Relaxed point defects in MgSiAl2N4 (I-42m)

Each is one defect in a periodic cell, named by the atoms that it adds and removes. Nearby atoms may have rearranged, and its site needn't be the most stable one. Unless it was free, the lattice is the bulk crystal's, which may come from another functional.

Al in place of one N atom (Al21Mg10N39Si10, charge -1, atomic moments summing to 0.5 μB), loosely relaxed in r2SCAN:
80
Lattice="-4.4655 0 8.417 -8.931 4.4655 0 -6.6983 -6.6983 -4.2085" pbc="T T T"
N -12.319 -3.599 -3.115
Al -13.685 -0.27 -2.821
Al -8.991 -2.183 -2.07
Al -11.107 -4.503 -2.031
Al -6.889 -4.324 -1.972
Al -13.257 -2.409 -1.99
Al -11.089 0.026 -1.991
N -7.705 -1.197 -1.051
N -7.743 -5.69 -0.966
N -14.625 -3.283 -1.017
N -10.154 -3.233 -0.986
N -5.703 -3.12 -0.959
N -12.057 -1.248 -0.971
N -3.205 -1.178 -0.956
N -10.117 1.291 -0.979
Si -15.607 -2.24 -0.005
Si -6.694 -2.136 0.033
Mg -13.35 0.014 -0.002
Mg -8.906 0.048 0.033
Si -6.665 2.2 0.021
Si -11.128 -2.245 0.078
Mg -4.458 0.054 0.06
Si -11.123 2.283 0.054
Mg -8.951 -4.458 0.156
N -10.233 -5.777 1.002
N -7.642 -3.15 1.045
N -14.572 -1.252 1.003
N -12.199 -3.233 1.051
N -10.153 -1.185 1.058
N -5.704 -1.181 1.104
N -7.666 1.244 1.099
N -3.198 1.245 1.112
N -12.124 1.271 1.092
N -10.118 3.275 1.103
Al -11.249 -4.53 2.033
Al -17.894 -2.338 1.992
Al -8.881 -2.146 2.031
Al -15.539 0.034 1.974
Al -13.408 -2.238 2.115
Al -4.472 -2.224 2.103
Al -11.159 -0.007 2.123
Al -2.218 0.013 2.146
Al -8.913 2.233 2.122
Al -6.697 0.013 2.151
N -16.776 -1.041 2.742
N -9.958 -3.392 2.773
N -3.488 -1.01 3.14
N -14.383 0.98 3.132
N -9.899 0.963 3.147
N -12.461 -5.425 3.175
N -14.44 -3.452 3.156
N -12.395 -1.011 3.167
N -7.925 -1.002 3.178
N -5.47 0.976 3.18
Si -9.227 -4.786 3.457
Si -13.449 -4.429 4.232
Mg -11.087 -2.366 4.209
Mg -15.763 -2.143 4.206
Si -4.506 -0.058 4.196
Si -13.4 -0.012 4.208
Si -8.929 -0.022 4.226
Mg -11.166 2.193 4.162
Mg -11.007 -6.541 4.278
Mg -6.767 -2.332 4.272
Mg -6.723 2.185 4.254
N -9.908 3.407 5.206
N -12.532 -3.393 5.296
N -14.419 -0.951 5.283
N -9.925 -1.003 5.277
N -5.485 -1.031 5.284
N -7.947 0.947 5.304
N -12.417 0.991 5.263
N -7.893 -3.409 5.6
Al -11.173 0.002 6.297
Al -13.388 2.237 6.343
Al -8.938 2.22 6.31
Al -8.923 -2.136 6.423
Al -6.693 -0.012 6.362
N -10.171 1.22 7.347
N -12.117 3.181 7.376

Si in place of one N atom (Al20Mg10N39Si11, charge +1), loosely relaxed in r2SCAN:
80
Lattice="-4.4655 0 8.417 -8.931 4.4655 0 -6.6983 -6.6983 -4.2085" pbc="T T T"
N -12.315 -3.587 -3.14
Si -14.059 -0.657 -2.879
Al -11.093 -4.522 -2.069
Al -8.991 -2.182 -2.088
Al -11.159 -0.056 -2.085
Al -6.958 -4.26 -1.898
Al -13.193 -2.494 -1.916
N -3.24 -1.27 -1.081
N -7.718 -1.205 -1.057
N -10.208 1.251 -1.095
N -7.749 -5.707 -0.99
N -14.635 -3.296 -1.021
N -10.147 -3.244 -1.012
N -5.734 -3.122 -0.973
N -12.06 -1.273 -0.992
Si -15.619 -2.25 -0.007
Si -6.706 -2.128 0.04
Mg -13.378 -0.006 -0.041
Mg -4.462 0.008 -0.005
Mg -8.942 0.055 -0.014
Si -11.177 2.23 -0.003
Si -6.671 2.197 0.007
Mg -8.967 -4.473 0.136
Si -11.106 -2.244 0.061
N -7.661 -3.166 1.049
N -14.593 -1.254 0.995
N -10.211 -5.759 1.094
N -12.159 -3.223 1.056
N -10.154 -1.188 1.054
N -5.708 -1.181 1.101
N -7.682 1.246 1.073
N -3.193 1.216 1.062
N -12.161 1.255 1.062
N -10.165 3.219 1.06
Al -17.854 -2.297 2.039
Al -8.888 -2.123 2.028
Al -15.527 0.033 1.977
Al -11.207 -4.484 2.063
Al -13.402 -2.234 2.089
Al -4.468 -2.212 2.102
Al -11.176 0.005 2.103
Al -6.688 0.033 2.141
Al -2.231 -0.012 2.121
Al -8.931 2.212 2.113
N -9.922 -3.38 2.909
N -16.771 -0.993 2.89
N -14.4 -3.484 3.12
N -12.421 -0.992 3.134
N -14.393 0.997 3.135
N -9.921 0.968 3.145
N -12.415 -5.441 3.155
N -7.925 -0.991 3.174
N -3.48 -0.997 3.157
N -5.446 0.992 3.187
Si -8.873 -4.419 3.727
Si -13.424 -4.452 4.21
Mg -11.171 -2.273 4.171
Mg -6.709 -2.259 4.222
Mg -15.667 -2.231 4.17
Si -13.408 -0.005 4.191
Si -8.943 -0.015 4.214
Si -4.479 -0.03 4.22
Mg -11.166 2.206 4.191
Mg -6.714 2.173 4.284
N -14.429 -0.975 5.241
N -9.948 -1.015 5.244
N -9.907 3.436 5.24
N -8.152 -3.678 5.289
N -12.512 -3.399 5.272
N -5.469 -1.015 5.284
N -7.962 0.946 5.297
N -12.424 0.977 5.257
Al -9.008 -2.212 6.331
Al -11.181 -0.005 6.292
Al -6.709 -0.021 6.323
Al -13.393 2.219 6.307
Al -8.941 2.211 6.305
N -10.182 1.219 7.333
N -12.123 3.207 7.366
Mg -4.472 -0.02 8.368

Si in place of one N atom (Al20Mg10N39Si11, charge +3), loosely relaxed in r2SCAN:
80
Lattice="-4.4655 0 8.417 -8.931 4.4655 0 -6.6983 -6.6983 -4.2085" pbc="T T T"
Mg -6.712 -6.684 -4.186
N -12.387 -3.489 -3.11
Si -4.984 -4.704 -2.466
Al -11.134 -4.5 -2.089
Al -9.009 -2.175 -2.134
Al -11.072 -0.035 -2.056
Al -7.254 -4.247 -1.865
Al -13.248 -2.416 -1.846
N -5.656 -3.389 -1.244
N -7.652 -1.293 -1.119
N -3.219 -1.263 -1.068
N -10.162 1.257 -1.074
N -7.765 -5.75 -1.031
N -14.658 -3.285 -1.02
N -10.13 -3.251 -1.044
N -12.02 -1.244 -0.99
Si -15.643 -2.272 0.009
Si -6.705 -2.208 -0.009
Mg -8.889 0.029 -0.036
Mg -4.461 0.02 -0.022
Si -11.149 2.224 0.003
Si -6.688 2.227 0.021
Mg -9.03 -4.511 0.145
Si -11.077 -2.251 0.052
Mg -13.315 -0.076 0.131
N -12.161 -3.222 1.024
N -7.644 -3.25 0.979
N -14.649 -1.274 1.039
N -5.681 -1.278 1
N -10.116 -1.201 1.033
N -10.234 -5.766 1.091
N -12.134 1.25 1.067
N -7.667 1.227 1.066
N -3.214 1.232 1.055
N -10.164 3.216 1.067
Al -8.864 -2.145 2.003
Al -15.584 -0.011 2.049
Al -11.226 -4.483 2.051
Al -17.894 -2.29 2.07
Al -13.408 -2.257 2.093
Al -4.456 -2.246 2.097
Al -11.133 -0.002 2.099
Al -6.672 -0.009 2.094
Al -2.278 -0.049 2.09
Al -8.924 2.201 2.102
N -9.942 -3.36 2.906
N -16.891 -0.982 3.041
N -14.423 -3.488 3.11
N -12.419 -0.984 3.102
N -7.9 -1.021 3.149
N -3.499 -1.016 3.142
N -14.404 0.98 3.124
N -9.899 0.963 3.139
N -5.447 0.964 3.141
N -12.406 -5.439 3.164
Si -8.968 -4.343 3.841
Si -13.456 -4.467 4.17
Mg -6.668 -2.252 4.218
Mg -15.668 -2.233 4.18
Mg -11.174 -2.231 4.15
Si -13.392 0.002 4.177
Si -8.912 -0.012 4.189
Si -4.487 -0.041 4.203
Mg -11.165 2.204 4.175
Mg -6.713 2.156 4.243
N -12.521 -3.395 5.2
N -14.414 -0.97 5.225
N -9.927 -1.005 5.231
N -8.068 -3.633 5.316
N -5.465 -1.015 5.281
N -7.95 0.944 5.292
N -12.417 0.981 5.261
N -9.947 3.453 5.255
Al -8.925 -2.12 6.291
Al -11.155 0.013 6.274
Al -6.685 -0.014 6.319
Al -13.38 2.242 6.318
Al -8.957 2.212 6.29
N -10.194 1.243 7.348
N -12.148 3.243 7.406

Si in place of one N atom (Al20Mg10N39Si11, charge +5), loosely relaxed in r2SCAN:
80
Lattice="-4.4655 0 8.417 -8.931 4.4655 0 -6.6983 -6.6983 -4.2085" pbc="T T T"
N -12.372 -3.539 -3.188
Al -11.15 -4.532 -2.123
Al -8.97 -2.21 -2.14
Si -13.54 -0.118 -2.11
Al -10.976 0.021 -2.129
Al -7.051 -4.365 -1.976
Al -13.277 -2.606 -1.959
N -5.569 -3.396 -1.175
N -12.344 -1.088 -1.209
N -14.676 -3.266 -1.053
N -10.25 -3.172 -1.106
N -7.644 -1.318 -1.111
N -3.206 -1.238 -1.054
N -10.163 1.257 -1.073
N -7.732 -5.743 -1.048
Mg -9.026 -4.484 0.015
Si -15.663 -2.271 0.015
Si -6.724 -2.208 0.036
Mg -8.886 0.013 -0.037
Mg -4.465 0.022 0.002
Si -11.153 2.235 0.007
Si -6.705 2.188 -0.032
Si -11.137 -2.273 0.051
Mg -13.359 -0.03 0.403
N -7.696 -3.256 1.001
N -12.196 -3.21 1.011
N -5.693 -1.278 1.028
N -10.192 -1.207 0.996
N -10.204 -5.717 1.063
N -14.69 -1.299 1.08
N -7.682 1.231 1.051
N -3.2 1.226 1.068
N -12.11 1.283 1.102
N -10.167 3.213 1.065
Al -8.923 -2.171 2.022
Al -11.209 -4.49 2.056
Al -17.896 -2.281 2.051
Al -13.439 -2.282 2.121
Al -4.449 -2.21 2.121
Al -15.627 -0.015 2.063
Al -11.134 0.021 2.122
Al -6.696 -0.004 2.086
Al -2.261 -0.049 2.096
Al -8.95 2.188 2.081
N -14.41 -3.521 3.124
N -9.956 -3.431 3.058
N -16.888 -1.014 3.106
N -12.43 -0.988 3.075
N -7.946 -1.02 3.123
N -14.414 0.976 3.109
N -9.905 0.973 3.141
N -5.463 0.972 3.135
N -12.386 -5.44 3.159
N -3.489 -0.994 3.157
Si -8.839 -4.326 3.905
Si -13.434 -4.487 4.184
Mg -15.635 -2.273 4.169
Mg -11.202 -2.209 4.173
Mg -6.638 -2.174 4.165
Si -13.391 0 4.158
Si -8.928 -0.005 4.185
Si -4.477 -0.012 4.202
Mg -6.734 2.139 4.247
Mg -11.17 2.208 4.185
N -12.465 -3.443 5.229
N -14.392 -1.003 5.212
N -9.95 -0.993 5.223
N -12.43 0.969 5.248
N -8.035 -3.543 5.302
N -5.453 -0.989 5.282
N -7.957 0.937 5.286
N -9.944 3.446 5.258
Al -8.927 -2.025 6.308
Al -11.17 0.005 6.272
Al -6.686 0 6.314
Al -13.376 2.24 6.289
Al -8.961 2.195 6.293
N -10.196 1.212 7.332
N -12.144 3.229 7.368
Mg -13.467 4.384 8.355

Si in place of one N atom (Al20Mg10N39Si11, charge -1), loosely relaxed in r2SCAN:
80
Lattice="-4.4655 0 8.417 -8.931 4.4655 0 -6.6983 -6.6983 -4.2085" pbc="T T T"
Si -14.506 -1.111 -3.181
N -12.303 -3.578 -3.121
Al -11.078 -4.495 -2.053
Al -8.968 -2.171 -2.074
Al -11.169 0.014 -2.117
Al -6.886 -4.314 -1.933
Al -13.252 -2.424 -1.943
N -3.225 -1.249 -1.051
N -10.177 1.257 -1.06
N -10.126 -3.228 -0.996
N -5.72 -3.104 -1.016
N -12.049 -1.265 -1.02
N -7.699 -1.184 -1.039
N -7.759 -5.694 -0.911
N -14.625 -3.309 -0.924
Mg -13.419 -0.031 -0.132
Si -15.618 -2.235 0.047
Si -6.677 -2.132 0.033
Mg -4.43 0.018 0.019
Mg -8.926 0.063 0.02
Si -11.196 2.202 0.012
Si -6.664 2.216 0.012
Mg -13.363 -4.5 0.127
Si -11.099 -2.219 0.059
Mg -8.942 -4.444 0.167
N -14.585 -1.231 1.036
N -12.194 1.212 1.037
N -10.188 -5.724 1.136
N -12.108 -3.201 1.101
N -7.631 -3.143 1.072
N -10.135 -1.185 1.076
N -5.686 -1.171 1.11
N -3.172 1.231 1.087
N -7.669 1.275 1.091
N -10.229 3.161 1.099
Al -15.533 0.045 2.039
Al -13.383 -2.22 2.107
Al -4.438 -2.212 2.101
Al -8.877 -2.135 2.079
Al -11.178 0.01 2.104
Al -2.189 0.011 2.144
Al -6.666 0.066 2.142
Al -8.915 2.256 2.135
Al -11.142 -4.464 2.167
Al -17.847 -2.222 2.151
N -9.855 -3.369 3.032
N -16.761 -0.923 3.02
N -12.502 -5.424 3.081
N -14.399 -3.452 3.145
N -14.34 1.014 3.139
N -9.935 0.995 3.147
N -12.397 -0.994 3.151
N -3.466 -0.98 3.176
N -7.908 -0.929 3.156
N -5.419 1.008 3.21
Si -8.801 -4.342 4.057
Si -13.412 -4.441 4.216
Mg -11.146 -2.266 4.208
Mg -15.659 -2.201 4.214
Mg -6.644 -2.186 4.173
Si -13.384 -0.006 4.196
Si -8.948 0.012 4.202
Mg -11.146 2.248 4.236
Si -4.44 0.002 4.256
N -7.86 -3.386 5.236
N -12.502 -3.388 5.286
N -14.399 -0.955 5.265
N -9.924 -0.991 5.254
N -5.439 -0.986 5.311
N -12.392 0.966 5.251
N -7.98 0.972 5.284
N -9.913 3.479 5.314
Al -8.931 -2.225 6.29
Al -11.149 0.002 6.307
Al -6.753 -0.007 6.291
Al -13.378 2.177 6.281
Al -8.933 2.237 6.33
N -12.114 3.127 7.301
N -10.151 1.218 7.362
Mg -4.692 -0.234 8.156

Si in place of one N atom (Al20Mg10N39Si11, charge +2, atomic moments summing to 0.5 μB), loosely relaxed in r2SCAN:
80
Lattice="-4.4655 0 8.417 -8.931 4.4655 0 -6.6983 -6.6983 -4.2085" pbc="T T T"
N -12.346 -3.542 -3.14
Si -13.957 -0.557 -2.806
Al -11.103 -4.517 -2.08
Al -8.975 -2.187 -2.099
Al -11.123 -0.049 -2.079
Al -6.994 -4.264 -1.826
Al -13.195 -2.537 -1.846
N -3.236 -1.264 -1.075
N -7.706 -1.215 -1.065
N -10.202 1.256 -1.095
N -7.751 -5.722 -0.99
N -14.653 -3.295 -1.025
N -10.152 -3.236 -1.034
N -5.719 -3.144 -0.99
N -12.082 -1.259 -1.019
Si -15.628 -2.258 0.007
Si -11.108 -2.244 0.045
Si -6.707 -2.135 0.035
Mg -13.369 0.001 0.002
Mg -4.464 0.013 -0.001
Mg -8.932 0.053 -0.021
Si -11.174 2.232 0
Si -6.685 2.204 0.005
Mg -8.991 -4.477 0.13
N -12.168 -3.222 1.029
N -7.668 -3.182 1.033
N -14.599 -1.26 0.998
N -10.162 -1.188 1.036
N -10.216 -5.758 1.089
N -5.707 -1.196 1.09
N -7.684 1.247 1.072
N -3.196 1.225 1.061
N -12.155 1.258 1.067
N -10.167 3.223 1.06
Al -11.22 -4.485 2.048
Al -17.863 -2.305 2.033
Al -8.894 -2.125 2.016
Al -15.533 0.027 1.982
Al -13.401 -2.237 2.088
Al -4.468 -2.216 2.106
Al -11.172 0.007 2.103
Al -6.691 0.025 2.13
Al -2.243 -0.018 2.116
Al -8.942 2.205 2.105
N -9.937 -3.383 2.911
N -16.777 -1.007 2.9
N -14.388 -3.488 3.125
N -12.42 -0.992 3.127
N -14.398 0.99 3.135
N -9.919 0.966 3.143
N -12.405 -5.443 3.157
N -7.932 -0.998 3.166
N -3.484 -0.997 3.155
N -5.451 0.993 3.172
Si -8.882 -4.424 3.702
Si -13.415 -4.461 4.207
Mg -11.171 -2.252 4.167
Mg -15.649 -2.236 4.162
Mg -6.703 -2.249 4.211
Si -13.4 -0.003 4.188
Si -8.943 -0.015 4.211
Si -4.483 -0.029 4.211
Mg -11.166 2.205 4.186
Mg -6.725 2.151 4.284
N -14.417 -0.982 5.238
N -9.946 -1.012 5.247
N -9.91 3.431 5.246
N -8.164 -3.69 5.298
N -12.463 -3.431 5.276
N -5.473 -1.012 5.278
N -7.964 0.941 5.301
N -12.422 0.981 5.258
Al -9 -2.18 6.344
Al -11.176 0.004 6.293
Al -6.705 -0.021 6.324
Al -13.393 2.228 6.302
Al -8.94 2.207 6.311
N -10.184 1.229 7.345
N -12.131 3.217 7.37
Mg -4.472 -0.017 8.377

Si in place of one N atom (Al20Mg10N39Si11, charge +4, atomic moments summing to 0.5 μB), loosely relaxed in r2SCAN:
80
Lattice="-4.4655 0 8.417 -8.931 4.4655 0 -6.6983 -6.6983 -4.2085" pbc="T T T"
N -12.398 -3.514 -3.162
Al -11.155 -4.512 -2.118
Al -8.961 -2.219 -2.14
Si -13.554 -0.197 -2.097
Al -10.98 0.021 -2.125
Al -7.025 -4.393 -1.972
Al -13.323 -2.566 -1.926
N -5.568 -3.386 -1.169
N -10.233 -3.176 -1.102
N -7.638 -1.312 -1.116
N -3.205 -1.245 -1.06
N -12.245 -1.107 -1.141
N -10.152 1.265 -1.076
N -7.748 -5.75 -1.037
N -14.69 -3.303 -1.019
Mg -9.027 -4.474 0.026
Si -15.667 -2.276 0.02
Si -11.153 -2.227 0.012
Si -6.709 -2.214 0.02
Mg -8.881 0.013 -0.046
Mg -4.462 0.019 -0.009
Si -11.142 2.242 0.003
Si -6.709 2.202 -0.022
Mg -13.37 -0.009 0.396
N -12.197 -3.194 0.99
N -7.683 -3.248 0.99
N -5.687 -1.276 1.023
N -10.18 -1.197 0.986
N -10.216 -5.72 1.06
N -14.69 -1.294 1.075
N -7.683 1.23 1.051
N -3.209 1.232 1.062
N -12.101 1.291 1.103
N -10.154 3.23 1.058
Al -11.211 -4.463 2.041
Al -8.916 -2.169 2.009
Al -17.894 -2.27 2.056
Al -13.436 -2.275 2.11
Al -4.45 -2.209 2.122
Al -15.642 -0.013 2.069
Al -11.127 0.013 2.112
Al -6.693 -0.007 2.086
Al -2.264 -0.043 2.094
Al -8.95 2.187 2.086
N -9.951 -3.392 2.996
N -12.396 -5.432 3.142
N -14.413 -3.507 3.131
N -16.889 -1 3.08
N -12.422 -0.99 3.077
N -7.938 -1.018 3.125
N -14.407 0.974 3.106
N -9.907 0.966 3.144
N -5.463 0.972 3.131
N -3.489 -0.994 3.153
Si -8.973 -4.41 3.921
Si -13.432 -4.482 4.182
Mg -15.656 -2.252 4.173
Mg -11.186 -2.222 4.163
Mg -6.67 -2.217 4.175
Si -13.386 -0.002 4.158
Si -8.924 -0.011 4.187
Si -4.482 -0.015 4.198
Mg -11.168 2.21 4.183
Mg -6.729 2.136 4.253
N -12.45 -3.458 5.234
N -14.381 -1.002 5.215
N -9.938 -1.003 5.229
N -12.423 0.971 5.248
N -8.05 -3.595 5.324
N -5.463 -1.001 5.267
N -7.959 0.937 5.292
N -9.951 3.444 5.266
Al -8.919 -2.071 6.303
Al -11.161 0.004 6.272
Al -6.684 -0.006 6.311
Al -13.374 2.247 6.289
Al -8.96 2.202 6.298
N -10.197 1.222 7.339
N -12.147 3.233 7.368
Mg -4.496 -0.024 8.367

Al in place of one Mg atom (Al39Mg18N76Si19, charge +1), relaxed in r2SCAN:
152
Lattice="-2.2328 11.1638 -4.2085 8.931 0 8.417 8.931 4.4655 -8.417" pbc="T T T"
Al 6.715 13.396 -10.507
Al 8.929 15.612 -10.507
N 7.683 10.176 -9.485
N 5.714 12.167 -9.481
N 7.686 14.64 -9.469
Mg 8.931 8.936 -8.417
Si 6.703 11.167 -8.416
Mg 4.464 13.396 -8.398
Mg 8.937 13.391 -8.402
N 10.095 5.629 -7.423
N 7.692 7.679 -7.351
N 5.711 10.175 -7.362
N 10.177 10.172 -7.352
N 3.214 12.147 -7.351
N 7.686 12.149 -7.349
N 10.179 14.644 -7.347
Al 6.701 4.481 -6.3
Al 4.462 6.703 -6.309
Al 8.915 6.696 -6.299
Al 6.697 8.934 -6.311
Al 11.154 8.925 -6.308
Al 4.464 11.16 -6.315
Al 8.936 11.162 -6.307
Al 6.699 13.396 -6.306
Al 11.165 13.393 -6.314
N 5.47 3.481 -5.275
N 12.393 5.449 -5.27
N 7.943 5.452 -5.261
N 5.453 7.944 -5.273
N 9.918 7.922 -5.274
N 3.473 9.916 -5.275
N 7.948 9.912 -5.273
N 12.408 9.911 -5.271
N 5.449 12.407 -5.273
N 9.926 12.41 -5.267
N 12.416 14.389 -5.273
Si 4.469 4.47 -4.21
Si 8.931 4.465 -4.193
Mg 2.216 6.709 -4.222
Mg 6.694 6.704 -4.196
Mg 11.165 6.697 -4.187
Si -0.017 8.944 -4.187
Si 4.461 8.93 -4.211
Si 8.933 8.925 -4.209
Si 13.397 8.924 -4.207
Mg 2.235 11.163 -4.213
Mg 6.699 11.162 -4.211
Mg 11.18 11.173 -4.201
Si 8.936 13.397 -4.207
Si 13.413 13.408 -4.23
N 3.48 3.475 -3.155
N 0.981 5.451 -3.151
N 3.47 7.941 -3.151
N 5.45 9.916 -3.151
N 9.928 9.913 -3.153
N 14.466 14.463 -3.214
N 7.943 3.48 -3.136
N 9.918 5.45 -3.137
N 14.398 5.449 -3.148
N 5.453 5.452 -3.144
N -0.995 7.947 -3.144
N 7.947 7.944 -3.143
N 12.419 7.937 -3.136
N 0.979 9.924 -3.144
N 14.386 9.909 -3.14
N 7.947 12.408 -3.15
N 12.452 12.443 -3.139
Al 4.466 2.235 -2.107
Al 2.235 4.468 -2.115
Al 6.695 4.469 -2.095
Al 11.164 4.464 -2.096
Al 0.001 6.694 -2.103
Al 4.459 6.694 -2.105
Al 8.93 6.697 -2.099
Al 13.402 6.686 -2.103
Al 2.231 8.926 -2.104
Al 6.696 8.932 -2.11
Al 11.169 8.929 -2.103
Al 15.638 8.922 -2.105
Al 4.463 11.161 -2.111
Al 8.935 11.161 -2.115
Al 13.409 11.164 -2.099
Al 11.173 13.406 -2.105
N 3.211 1.24 -1.069
N 1.238 3.215 -1.072
N 5.704 3.218 -1.06
N 10.179 3.219 -1.058
N 3.216 5.704 -1.061
N 7.685 5.716 -1.055
N 12.153 5.712 -1.058
N 14.68 7.644 -1.067
N 1.243 7.683 -1.063
N 5.708 7.686 -1.069
N 10.179 7.685 -1.064
N 3.214 10.177 -1.07
N 7.687 10.177 -1.071
N 12.157 10.177 -1.063
N 5.71 12.148 -1.072
N 10.185 12.151 -1.077
N 16.697 5.628 -0.996
Si 2.215 2.219 -0.025
Si 6.694 2.23 0
Mg 4.451 4.451 0.009
Mg 8.931 4.466 0.003
Mg 13.393 4.464 0.002
Si 2.231 6.694 0.001
Si 6.69 6.702 -0.001
Si 11.163 6.701 0.002
Si 15.644 6.682 0.023
Mg 4.459 8.927 -0.015
Mg 8.929 8.929 -0.016
Mg 13.409 8.917 -0.009
Si 2.231 11.157 0
Si 6.698 11.163 -0.017
Si 11.163 11.166 -0.004
N 7.687 12.151 1.049
N 5.704 1.243 1.061
N 3.178 3.179 1.068
N 7.683 3.217 1.06
N 12.155 3.221 1.067
N 5.707 5.71 1.061
N 10.172 5.72 1.07
N 14.647 5.705 1.068
N 3.221 7.684 1.062
N 7.679 7.701 1.067
N 12.149 7.69 1.066
N 5.711 10.175 1.052
N 10.159 10.18 1.06
Al 4.457 2.22 2.103
Al 8.932 2.23 2.096
Al 6.694 4.461 2.098
Al 11.162 4.468 2.104
Al 4.461 6.691 2.101
Al 8.917 6.7 2.103
Al 6.68 8.93 2.092
Al 11.158 8.942 2.098
Al 4.466 11.146 2.089
Al 8.929 11.18 2.088
N 5.442 3.473 3.134
N 9.916 3.476 3.14
N 7.938 5.448 3.146
N 12.409 5.455 3.145
N 5.457 7.945 3.142
N 9.877 7.983 3.136
N 7.862 9.999 3.211
Mg 6.696 2.232 4.185
Mg 11.17 2.234 4.188
Si 8.929 4.458 4.204
Mg 6.695 6.688 4.21
Al 6.698 11.162 4.208
N 7.943 3.459 5.272
Al 8.946 2.229 6.297

Mg in place of one Al atom (Al37Mg20N76Si19, charge -1), relaxed in r2SCAN:
152
Lattice="-2.2328 11.1638 -4.2085 8.931 0 8.417 8.931 4.4655 -8.417" pbc="T T T"
Al 6.703 13.408 -10.528
N 7.684 10.191 -9.49
N 5.715 12.161 -9.488
N 7.691 14.636 -9.478
Mg 8.929 8.929 -8.414
Si 6.698 11.172 -8.421
Mg 4.476 13.408 -8.423
Mg 8.929 13.396 -8.419
N 7.602 7.77 -7.43
N 5.699 10.2 -7.359
N 10.184 10.181 -7.357
N 7.692 12.147 -7.351
N 3.233 12.157 -7.364
N 10.177 14.637 -7.354
Al 6.691 4.464 -6.304
Al 4.476 6.7 -6.316
Mg 8.933 6.699 -6.315
Al 6.696 8.943 -6.326
Al 11.177 8.936 -6.301
Al 4.464 11.169 -6.312
Al 8.936 11.155 -6.311
Al 6.702 13.378 -6.298
Al 11.164 13.395 -6.312
N 5.434 3.468 -5.272
N 12.414 5.445 -5.266
N 5.451 7.95 -5.27
N 3.479 9.919 -5.271
N 7.944 9.927 -5.266
N 12.434 9.937 -5.273
N 5.454 12.397 -5.255
N 9.921 12.408 -5.268
N 12.407 14.382 -5.274
N 7.866 5.367 -5.199
N 10 8.032 -5.2
Si 8.909 4.447 -4.203
Si 4.465 4.466 -4.208
Mg 2.239 6.697 -4.209
Mg 6.709 6.695 -4.214
Mg 11.154 6.702 -4.217
Si 0.011 8.927 -4.216
Si 4.467 8.93 -4.207
Si 8.958 8.95 -4.201
Si 13.401 8.938 -4.209
Mg 2.228 11.168 -4.211
Mg 6.705 11.156 -4.199
Mg 11.163 11.155 -4.206
Si 8.934 13.395 -4.205
Si 13.399 13.399 -4.212
N -0.982 7.947 -3.153
N 12.411 7.952 -3.151
N 1.008 9.894 -3.15
N 14.382 14.383 -3.155
N 7.955 3.445 -3.111
N 3.48 3.484 -3.143
N 5.451 5.448 -3.139
N 9.914 5.443 -3.145
N 14.38 5.447 -3.147
N 0.992 5.455 -3.145
N 3.486 7.937 -3.144
N 7.953 7.953 -3.143
N 5.453 9.916 -3.139
N 14.387 9.927 -3.146
N 9.912 9.951 -3.107
N 7.944 12.414 -3.138
N 12.408 12.412 -3.149
Al 4.481 2.238 -2.118
Al 2.234 4.463 -2.096
Al 6.708 4.459 -2.109
Al 11.157 4.461 -2.11
Al 15.628 4.471 -2.099
Al 0 6.703 -2.106
Al 4.471 6.692 -2.104
Al 8.934 6.698 -2.115
Al 13.384 6.699 -2.12
Al 2.241 8.922 -2.106
Al 6.705 8.928 -2.106
Al 11.164 8.939 -2.108
Al 15.627 8.932 -2.101
Al 0.008 11.153 -2.12
Al 4.466 11.163 -2.102
Al 8.928 11.177 -2.085
Al 13.401 11.171 -2.106
Al 11.161 13.394 -2.101
N 3.252 1.252 -1.1
N 1.256 3.215 -1.063
N 5.719 3.218 -1.061
N 10.181 3.212 -1.059
N 3.223 5.713 -1.062
N 7.689 5.712 -1.067
N 12.147 5.706 -1.07
N 16.609 5.718 -1.066
N 1.249 7.685 -1.063
N 5.714 7.684 -1.062
N 10.181 7.684 -1.068
N 14.616 7.681 -1.101
N 3.224 10.171 -1.064
N 7.68 10.179 -1.057
N 12.157 10.183 -1.064
N 5.709 12.153 -1.058
N 10.174 12.161 -1.049
Mg 0.009 0.007 -0.002
Si 2.254 2.209 -0.007
Si 6.7 2.23 0.004
Mg 4.467 4.461 -0.002
Mg 8.932 4.462 -0.008
Mg 13.399 4.469 -0.003
Si 2.236 6.698 0.001
Si 6.702 6.694 -0.004
Si 11.166 6.697 -0.006
Si 15.614 6.726 -0.009
Mg 4.47 8.932 0
Mg 8.936 8.932 -0.007
Mg 13.407 8.931 -0.007
Si 2.234 11.158 -0.001
Si 6.695 11.164 0.006
Si 11.17 11.169 -0.001
N 1.334 1.163 0.988
N 5.711 1.244 1.067
N 3.231 3.22 1.06
N 7.688 3.22 1.066
N 12.154 3.219 1.062
N 5.715 5.71 1.061
N 10.179 5.707 1.059
N 14.637 5.711 1.055
N 3.225 7.689 1.061
N 7.69 7.682 1.057
N 12.156 7.684 1.056
N 5.709 10.177 1.067
N 10.184 10.174 1.057
N 7.683 12.149 1.065
Al 4.46 2.231 2.107
Al 8.931 2.235 2.109
Al 6.698 4.464 2.105
Al 11.168 4.465 2.104
Al 4.474 6.706 2.102
Al 8.935 6.696 2.1
Al 6.707 8.933 2.101
Al 11.171 8.929 2.099
Al 8.941 11.167 2.103
N 5.457 3.477 3.148
N 9.921 3.479 3.148
N 7.945 5.454 3.145
N 12.412 5.455 3.142
N 5.46 7.949 3.141
N 9.927 7.936 3.136
N 7.955 9.908 3.132
Mg 6.697 2.235 4.22
Mg 11.165 2.238 4.225
Si 8.934 4.468 4.211
Mg 6.701 6.703 4.21
N 7.949 3.482 5.274
Al 8.933 2.233 6.325
